Relaxed surfaces of Zr (Fm-3m)

Miller indices refer to the conventional cell with roughly a = 4.5 Å. A slab's termination, or an adsorbate's site, needn't be the most stable one. Unless it was free, the lattice is the bulk crystal's, which may come from another functional.

A (100) slab (Zr4), relaxed in RPBE:
4
Lattice="3.2278 0 0 0 3.2278 0 0 0 21.8473" pbc="T T F"
Zr 0 0 7.603
Zr 1.614 1.614 9.718
Zr 0 0 12.13
Zr 1.614 1.614 14.244

A (100) slab with H added as an adsorbate (HZr16), relaxed in RPBE with the first 8 atoms held:
17
Lattice="6.4557 0 0 0 6.4557 0 0 0 21.8473" pbc="T T F"
Zr 0 0 6.353
Zr 3.228 0 6.353
Zr 0 3.228 6.353
Zr 3.228 3.228 6.353
Zr 1.614 1.614 8.468
Zr 4.842 1.614 8.468
Zr 1.614 4.842 8.468
Zr 4.842 4.842 8.468
Zr 0 0 10.804
Zr 3.228 0 10.831
Zr 0 3.228 10.831
Zr 3.228 3.228 10.843
H 0 0 12.992
Zr 1.62 1.62 12.968
Zr 4.835 1.62 12.968
Zr 1.62 4.835 12.968
Zr 4.835 4.835 12.968

A (100) slab with H added as an adsorbate (HZr16), relaxed in RPBE with the first 8 atoms held:
17
Lattice="6.4557 0 0 0 6.4557 0 0 0 21.8473" pbc="T T F"
Zr 0 0 6.353
Zr 3.228 0 6.353
Zr 0 3.228 6.353
Zr 3.228 3.228 6.353
Zr 1.614 1.614 8.468
Zr 4.842 1.614 8.468
Zr 1.614 4.842 8.468
Zr 4.842 4.842 8.468
Zr 3.233 0 10.817
Zr 6.451 0 10.817
Zr 3.231 3.228 10.825
Zr 6.453 3.228 10.825
Zr 4.842 1.613 12.922
Zr 4.842 4.843 12.922
Zr 1.614 1.695 13.021
Zr 1.614 4.76 13.021
H 1.614 3.228 14.431

A (100) slab with OH added as an adsorbate (HOZr16), relaxed in RPBE with the first 8 atoms held:
18
Lattice="6.4557 0 0 0 6.4557 0 0 0 21.8473" pbc="T T F"
Zr 0 0 6.353
Zr 3.228 0 6.353
Zr 0 3.228 6.353
Zr 3.228 3.228 6.353
Zr 1.614 1.614 8.468
Zr 4.842 1.614 8.468
Zr 1.614 4.842 8.468
Zr 4.842 4.842 8.468
Zr 0 0 10.699
Zr 3.228 3.228 10.848
Zr 3.228 0 10.896
Zr 0 3.228 10.896
Zr 1.618 1.618 13.019
Zr 4.837 1.618 13.019
Zr 1.618 4.837 13.019
Zr 4.837 4.837 13.019
O 0 0 14.1
H 0 0 15.077

A (100) slab with OH added as an adsorbate (HOZr16), relaxed in RPBE with the first 8 atoms held:
18
Lattice="6.4557 0 0 0 6.4557 0 0 0 21.8473" pbc="T T F"
Zr 0 0 6.353
Zr 3.228 0 6.353
Zr 0 3.228 6.353
Zr 3.228 3.228 6.353
Zr 1.614 1.614 8.468
Zr 4.842 1.614 8.468
Zr 1.614 4.842 8.468
Zr 4.842 4.842 8.468
Zr 3.318 3.31 10.849
Zr 6.319 6.324 10.802
Zr 3.115 0.129 10.956
Zr 0.133 3.12 10.956
Zr 4.678 4.679 12.956
Zr 5.244 1.407 13.117
Zr 1.404 5.249 13.116
Zr 2.026 2.029 13.201
O 0.685 0.698 14.399
H 0.684 0.697 15.373

A (100) slab with OH added as an adsorbate (HOZr16), relaxed in RPBE with the first 8 atoms held:
18
Lattice="6.4557 0 0 0 6.4557 0 0 0 21.8473" pbc="T T F"
Zr 0 0 6.353
Zr 3.228 0 6.353
Zr 0 3.228 6.353
Zr 3.228 3.228 6.353
Zr 1.614 1.614 8.468
Zr 4.842 1.614 8.468
Zr 1.614 4.842 8.468
Zr 4.842 4.842 8.468
Zr 0.002 0.053 10.789
Zr 6.455 3.199 10.809
Zr 3.213 3.195 10.877
Zr 3.233 6.449 10.854
Zr 1.554 4.854 12.894
Zr 4.902 4.861 12.884
Zr 1.636 1.595 13.097
Zr 4.805 1.621 13.087
O 3.228 1.738 14.633
H 3.219 1.153 15.409
